Relaxed crystal structures

Zr2Te3F2 (P-6m2), relaxed in r2SCAN+rVV10:
{"group": "P-6m2", "cell": {"a": 3.944, "c": 12.148}, "sites": [["Zr", "2g", 0, 0, 0.1787], ["Te", "1c", "1/3", "2/3", 0], ["Te", "2h", "1/3", "2/3", 0.3344], ["F", "2i", "2/3", "1/3", 0.1643]]}

Zr2Te3F2 (P2/m), relaxed in r2SCAN+rVV10:
{"group": "P2/m", "cell": {"a": 6.81, "b": 4.077, "c": 27.306, "beta": 97.27}, "sites": [["Zr", "2m", 0.2612, 0, 0.0221], ["Zr", "2m", 0.3846, 0, 0.2517], ["Zr", "2n", 0.8848, 0.5, 0.2518], ["Zr", "1g", 0.5, 0, 0.5], ["Zr", "1f", 0, 0.5, 0.5], ["Te", "2m", 0.6894, 0, 0.1864], ["Te", "2n", 0.1884, 0.5, 0.1866], ["Te", "2m", 0.0816, 0, 0.3168], ["Te", "2n", 0.5812, 0.5, 0.3167], ["Te", "2m", 0.8038, 0, 0.4349], ["Te", "2n", 0.3038, 0.5, 0.4349], ["F", "2n", 0.2574, 0.5, 0.0148], ["F", "2m", 0.297, 0, 0.0916], ["F", "2m", 0.9628, 0, 0.04], ["F", "2m", 0.578, 0, 0.0399]]}

Zr2Te3F2 (C2/m), relaxed in r2SCAN+rVV10:
{"group": "C2/m", "cell": {"a": 27.696, "b": 3.937, "c": 6.729, "beta": 81.6}, "sites": [["Zr", "4i", 0.9404, 0, -0.0561], ["Zr", "4i", 0.3143, 0, -0.0377], ["Te", "4i", 0.8519, 0, 0.2218], ["Te", "4i", 0.4026, 0, 0.6684], ["Te", "4i", 0.772, 0, 0.7273], ["F", "4i", 0.4509, 0, 0.0405], ["F", "4i", -0.0121, 0, 0.1862]]}

Zr2Te3F2 (P-1), relaxed in r2SCAN+rVV10:
{"group": "P-1", "cell": {"a": 6.83, "b": 7.995, "c": 26.234, "alpha": 90.33, "beta": 96.23, "gamma": 89.65}, "sites": [["Zr", "2i", 0.2558, -0.0342, 0.0152], ["Zr", "2i", 0.2439, 0.4652, 0.9849], ["Zr", "2i", 0.25, 0.125, 0.5], ["Zr", "2i", 0.25, 0.625, 0.5], ["Zr", "2i", 0.1457, 0.1223, 0.2411], ["Zr", "2i", 0.1461, 0.6229, 0.2406], ["Zr", "2i", 0.6458, 0.3718, 0.2412], ["Zr", "2i", 0.6461, 0.8711, 0.2405], ["Te", "2i", 0.4515, 0.1224, 0.1723], ["Te", "2i", 0.4529, 0.62, 0.1731], ["Te", "2i", -0.0488, 0.3708, 0.172], ["Te", "2i", -0.0468, 0.8725, 0.173], ["Te", "2i", 0.8391, 0.1226, 0.309], ["Te", "2i", 0.8403, 0.6229, 0.3089], ["Te", "2i", 0.3389, 0.3728, 0.309], ["Te", "2i", 0.3404, 0.8728, 0.3088], ["Te", "2i", 0.5561, 0.1244, 0.4318], ["Te", "2i", 0.5561, 0.6243, 0.4318], ["Te", "2i", 0.0561, 0.3743, 0.4318], ["Te", "2i", 0.0562, 0.8743, 0.4318], ["F", "2i", 0.5567, 0.0229, 0.0432], ["F", "2i", -0.0229, 1.0007, 0.044], ["F", "2i", 0.4797, 0.4711, 0.043], ["F", "2i", 0.0586, 0.5071, 0.044], ["F", "2i", 0.2398, 0.2251, 0.0195], ["F", "2i", 0.2904, 0.8273, 0.0735], ["F", "2i", 0.7721, 0.2755, 0.0193], ["F", "2i", 0.7576, 0.6757, 0.0731]]}

ZrF4 (C2/m), no spin, relaxed in r2SCAN+rVV10:
{"group": "C2/m", "cell": {"a": 7.037, "b": 7.015, "c": 5.021, "beta": 112.28}, "sites": [["Zr", "4g", 0, 0.25, 0], ["F", "4i", 0.0028, 0, 0.7674], ["F", "4i", 0.37, 0, 0.7679], ["F", "8j", 0.1861, 0.3143, 0.763]]}

ZrF4 (P-1), no spin, relaxed in r2SCAN+rVV10:
{"group": "P-1", "cell": {"a": 6.574, "b": 7.686, "c": 5.564, "alpha": 80.12, "beta": 89.45, "gamma": 88.72}, "sites": [["Zr", "2i", 0.251, 0.0195, 0.8768], ["Zr", "2i", 0.2498, 0.468, 0.9237], ["F", "2i", 0.2874, 1.0028, 0.5456], ["F", "2i", 0.0505, 0.9021, 0.1766], ["F", "2i", 0.4497, 0.8764, 0.1382], ["F", "2i", 0.4553, 0.4858, 0.2111], ["F", "2i", 0.0476, 0.5022, 0.2089], ["F", "2i", 0.2356, 0.2161, 0.1142], ["F", "2i", 0.252, 0.3106, 0.6752], ["F", "2i", 0.2261, 0.7361, 0.8547]]}

Zr2Te3F2 (P-1), relaxed in r2SCAN+rVV10:
{"group": "P-1", "cell": {"a": 6.824, "b": 7.885, "c": 26.644, "alpha": 91.34, "beta": 94.71, "gamma": 90.02}, "sites": [["Zr", "2i", 0.2434, 0.0064, 0.9797], ["Zr", "2i", 0.2462, 0.4603, 0.9885], ["Zr", "2i", 0.25, 0.1238, 0.5], ["Zr", "2i", 0.25, 0.6237, 0.5], ["Zr", "2i", 0.1681, 0.1068, 0.2447], ["Zr", "2i", 0.1693, 0.6066, 0.2452], ["Zr", "2i", 0.668, 0.3523, 0.2441], ["Zr", "2i", 0.6691, 0.8527, 0.2443], ["Te", "2i", 0.4781, 0.1003, 0.1768], ["Te", "2i", 0.4796, 0.6013, 0.1766], ["Te", "2i", 0.9807, 0.3491, 0.1765], ["Te", "2i", 0.983, 0.847, 0.1778], ["Te", "2i", 0.8563, 0.1117, 0.3117], ["Te", "2i", 0.856, 0.6106, 0.3119], ["Te", "2i", 0.3578, 0.3586, 0.3121], ["Te", "2i", 0.3582, 0.8595, 0.3121], ["Te", "2i", 0.5618, 0.119, 0.4325], ["Te", "2i", 0.5618, 0.619, 0.4325], ["Te", "2i", 0.0616, 0.3703, 0.4325], ["Te", "2i", 0.0617, 0.8703, 0.4325], ["F", "2i", 0.7786, 0.0662, 0.0882], ["F", "2i", 0.0591, 0.9234, 0.0349], ["F", "2i", 0.4788, 0.5141, 0.0436], ["F", "2i", 0.0497, 0.5185, 0.0435], ["F", "2i", 0.2565, 0.2339, 0.0279], ["F", "2i", 0.4628, 0.9236, 0.0348], ["F", "2i", 0.7574, 0.2852, 0.0218], ["F", "2i", 0.7669, 0.7348, 0.0608]]}

Zr2Te3F2 (P21), relaxed in r2SCAN+rVV10:
{"group": "P2_1", "cell": {"a": 6.835, "b": 7.844, "c": 26.771, "beta": 87.04}, "sites": [["Zr", "2a", 0.2541, 0, 0.9738], ["Zr", "2a", 0.2529, 0.4524, 0.9911], ["Zr", "2a", 0, 0.4094, 0.5], ["Zr", "2a", 0.5, 0.1566, 0.5], ["Zr", "2a", 0.0482, 0.4058, 0.2463], ["Zr", "2a", 0.0502, 0.9061, 0.2467], ["Zr", "2a", 0.549, 0.1605, 0.2457], ["Zr", "2a", 0.5498, 0.6603, 0.2458], ["Te", "2a", 0.3926, 0.4068, 0.179], ["Te", "2a", 0.3954, 0.9065, 0.1781], ["Te", "2a", 0.8963, 0.158, 0.1785], ["Te", "2a", 0.8974, 0.6607, 0.1796], ["Te", "2a", 0.7021, 0.4066, 0.313], ["Te", "2a", 0.7024, 0.9074, 0.313], ["Te", "2a", 0.2038, 0.1594, 0.3133], ["Te", "2a", 0.2041, 0.6588, 0.3133], ["Te", "2a", 0.3463, 0.4086, 0.4329], ["Te", "2a", 0.3463, 0.9087, 0.4329], ["Te", "2a", 0.8462, 0.1573, 0.4328], ["Te", "2a", 0.8463, 0.6573, 0.4328], ["F", "2a", 0.4474, 0.9318, 0.0319], ["F", "2a", 0.0378, 0.9288, 0.0317], ["F", "2a", 0.5638, 0.0281, 0.9536], ["F", "2a", 0.9527, 0.0328, 0.9541], ["F", "2a", 0.2412, 0.221, 0.0275], ["F", "2a", 0.2653, 0.2501, 0.9399], ["F", "2a", 0.258, 0.7071, 0.9741], ["F", "2a", 0.2646, 0.9267, 0.9069]]}

Zr2Te3F2 (P-1), relaxed in r2SCAN+rVV10:
{"group": "P-1", "cell": {"a": 6.878, "b": 4.05, "c": 50.688, "alpha": 90.19, "beta": 90.08, "gamma": 90.47}, "sites": [["Zr", "2i", 0.2246, 0.1499, 0.0482], ["Zr", "2i", 0.7234, 0.1655, 0.0315], ["Zr", "2i", 0.2627, 0.2252, 0.1685], ["Zr", "2i", 0.7631, 0.7249, 0.1685], ["Zr", "2i", 0.258, 0.2349, 0.3011], ["Zr", "2i", 0.758, 0.7349, 0.3011], ["Zr", "2i", 0.2527, 0.245, 0.4337], ["Zr", "2i", 0.7527, 0.745, 0.4337], ["Te", "2i", 0.5985, 0.2223, 0.1336], ["Te", "2i", 0.0972, 0.7218, 0.1338], ["Te", "2i", 0.9284, 0.2277, 0.2032], ["Te", "2i", 0.4284, 0.7275, 0.2031], ["Te", "2i", 0.5928, 0.2322, 0.2664], ["Te", "2i", 0.0928, 0.7322, 0.2664], ["Te", "2i", 0.9232, 0.2376, 0.3358], ["Te", "2i", 0.4233, 0.7377, 0.3358], ["Te", "2i", 0.5875, 0.2422, 0.399], ["Te", "2i", 0.0875, 0.7422, 0.399], ["Te", "2i", 0.9179, 0.2477, 0.4684], ["Te", "2i", 0.4179, 0.7477, 0.4684], ["F", "2i", 0.1537, 0.6627, 0.0507], ["F", "2i", 0.7846, 0.6656, 0.0293], ["F", "2i", 0.2583, 0.2192, 0.0845], ["F", "2i", 0.6853, 0.0988, -0.0072], ["F", "2i", 0.9081, 0.1559, 0.0626], ["F", "2i", 0.5162, -0.0546, 0.0553], ["F", "2i", 0.0151, 0.21, 0.0184], ["F", "2i", 0.4533, 0.4035, 0.029]]}

Zr2Te3F2 (P-1), no spin, relaxed in r2SCAN+rVV10:
{"group": "P-1", "cell": {"a": 6.822, "b": 4.047, "c": 26.828, "alpha": 87.59, "beta": 96.28, "gamma": 90.75}, "sites": [["Zr", "2i", 0.2568, 1.0137, 0.0189], ["Zr", "2i", 0.3994, 0.0629, 0.2473], ["Zr", "2i", 0.8996, 0.5627, 0.2474], ["Zr", "1f", 0.5, 0, 0.5], ["Zr", "1g", 0, 0.5, 0.5], ["Te", "2i", 0.7079, 0.0784, 0.1807], ["Te", "2i", 0.2066, 0.5781, 0.181], ["Te", "2i", 0.0926, 0.0467, 0.3136], ["Te", "2i", 0.5921, 0.5466, 0.3135], ["Te", "2i", 0.8075, 0.0158, 0.4336], ["Te", "2i", 0.3075, 0.5158, 0.4336], ["F", "2i", 0.1964, 0.5207, 0.0127], ["F", "2i", 0.3299, 0.1135, 0.0861], ["F", "2i", 0.9667, 0.9764, 0.043], ["F", "2i", 0.5478, 0.7886, 0.0299]]}

Zr2Te3F2 (P21), relaxed in r2SCAN+rVV10:
{"group": "P2_1", "cell": {"a": 6.791, "b": 4.051, "c": 51.398, "beta": 89.26}, "sites": [["Zr", "2a", 0.5626, 0.0788, 0.0543], ["Zr", "2a", 0.0681, 0.053, 0.0322], ["Zr", "2a", 0.2546, 0.162, 0.1724], ["Zr", "2a", 0.7544, 0.662, 0.1718], ["Zr", "2a", 0.2523, 0.162, 0.3033], ["Zr", "2a", 0.7523, 0.662, 0.3033], ["Zr", "2a", 0.2508, 0.162, 0.4344], ["Zr", "2a", 0.7508, 0.662, 0.4344], ["Te", "2a", 0.9229, 0.1621, 0.1374], ["Te", "2a", 0.419, 0.6618, 0.1378], ["Te", "2a", 0.5884, 0.1621, 0.2064], ["Te", "2a", 0.0859, 0.662, 0.2066], ["Te", "2a", 0.919, 0.162, 0.2688], ["Te", "2a", 0.4192, 0.662, 0.2688], ["Te", "2a", 0.5853, 0.162, 0.3378], ["Te", "2a", 0.0854, 0.662, 0.3377], ["Te", "2a", 0.9176, 0.162, 0.4], ["Te", "2a", 0.4176, 0.662, 0.4], ["Te", "2a", 0.5839, 0.162, 0.4689], ["Te", "2a", 0.0839, 0.662, 0.4689], ["F", "2a", 0.5074, 0.5841, 0.0526], ["F", "2a", 0.128, 0.549, 0.0392], ["F", "2a", 0.5869, 0.1627, 0.0899], ["F", "2a", 0.0889, 0.2794, 0.9953], ["F", "2a", 0.251, 0.0616, 0.0647], ["F", "2a", 0.8549, 0.8862, 0.0597], ["F", "2a", 0.3725, 0.0486, 0.021], ["F", "2a", 0.7755, 0.2749, 0.0286]]}

Zr2Te3F2 (P-1), relaxed in r2SCAN+rVV10:
{"group": "P-1", "cell": {"a": 6.914, "b": 4.021, "c": 62.806, "alpha": 89.63, "beta": 88.61, "gamma": 91.89}, "sites": [["Zr", "2i", 0.2325, 0.1087, 0.0349], ["Zr", "2i", 0.7365, 0.1811, 0.0283], ["Zr", "2i", 0.5218, 0.246, 0.088], ["Zr", "2i", 0.5728, 0.7632, 0.1429], ["Zr", "2i", 0.5622, 0.2638, 0.1983], ["Zr", "2i", 0.554, 0.7621, 0.2532], ["Zr", "2i", 0.5425, 0.2593, 0.3081], ["Zr", "2i", 0.5306, 0.7566, 0.363], ["Zr", "2i", 0.5183, 0.2538, 0.4178], ["Zr", "2i", 0.5061, 0.7512, 0.4726], ["Te", "2i", 0.3018, 0.2525, 0.1267], ["Te", "2i", 0.3105, 0.7533, 0.1803], ["Te", "2i", 0.3005, 0.2507, 0.2352], ["Te", "2i", 0.2901, 0.7478, 0.29], ["Te", "2i", 0.2781, 0.2448, 0.3448], ["Te", "2i", 0.2659, 0.742, 0.3996], ["Te", "2i", 0.2536, 0.2394, 0.4544], ["Te", "2i", 0.2414, 0.7368, 0.5093], ["Te", "2i", 0.8107, 0.7787, 0.1046], ["Te", "2i", 0.822, 0.2787, 0.161], ["Te", "2i", 0.8162, 0.7774, 0.2163], ["Te", "2i", 0.8063, 0.2746, 0.2714], ["Te", "2i", 0.795, 0.7716, 0.3263], ["Te", "2i", 0.783, 0.2686, 0.3811], ["Te", "2i", 0.7708, 0.7658, 0.4359], ["F", "2i", 0.1659, 0.6201, 0.0402], ["F", "2i", 0.8, 0.6786, 0.0235], ["F", "2i", 0.2903, 0.2167, 0.0662], ["F", "2i", 0.6991, 0.1183, 0.9958], ["F", "2i", 0.9524, 0.0897, 0.0502], ["F", "2i", 0.5056, 0.8952, 0.0412], ["F", "2i", 0.0198, 0.2207, 0.0139], ["F", "2i", 0.4628, 0.3814, 0.0213], ["F", "2i", 0.6612, 0.3783, 0.0588], ["F", "2i", 0.4252, 0.7437, 0.084]]}

Zr2Te3F2 (P21/c), relaxed in r2SCAN+rVV10:
{"group": "P2_1/c", "cell": {"a": 3.995, "b": 6.846, "c": 51.891, "beta": 91.16}, "sites": [["Zr", "4e", 0.0935, 0.0208, 0.2462], ["Zr", "4e", 0.216, 0.7468, 0.3696], ["Zr", "4e", 0.25, 0.75, 0], ["Zr", "4e", 0.2844, 0.7465, 0.13], ["Te", "4e", 0.2073, 0.089, 0.8359], ["Te", "4e", 0.2249, 0.0796, 0.4041], ["Te", "4e", 0.241, 0.0842, 0.9657], ["Te", "4e", 0.259, 0.0845, 0.5342], ["Te", "4e", 0.2754, 0.0821, 0.0961], ["Te", "4e", 0.2938, 0.087, 0.6649], ["F", "4e", 0.1226, 0.2383, 0.771], ["F", "4e", 0.1245, 0.7208, 0.771], ["F", "4e", 0.318, 0.023, 0.2145], ["F", "4e", 0.4074, 0.5206, 0.2406]]}
